Relaxed crystal structures

TiGa3 (I4/mmm), no spin, relaxed in r2SCAN:
{"group": "I4/mmm", "cell": {"a": 3.761, "c": 8.733}, "sites": [["Ti", "2a", 0, 0, 0], ["Ga", "2b", 0, 0, 0.5], ["Ga", "4d", 0, 0.5, 0.25]]}
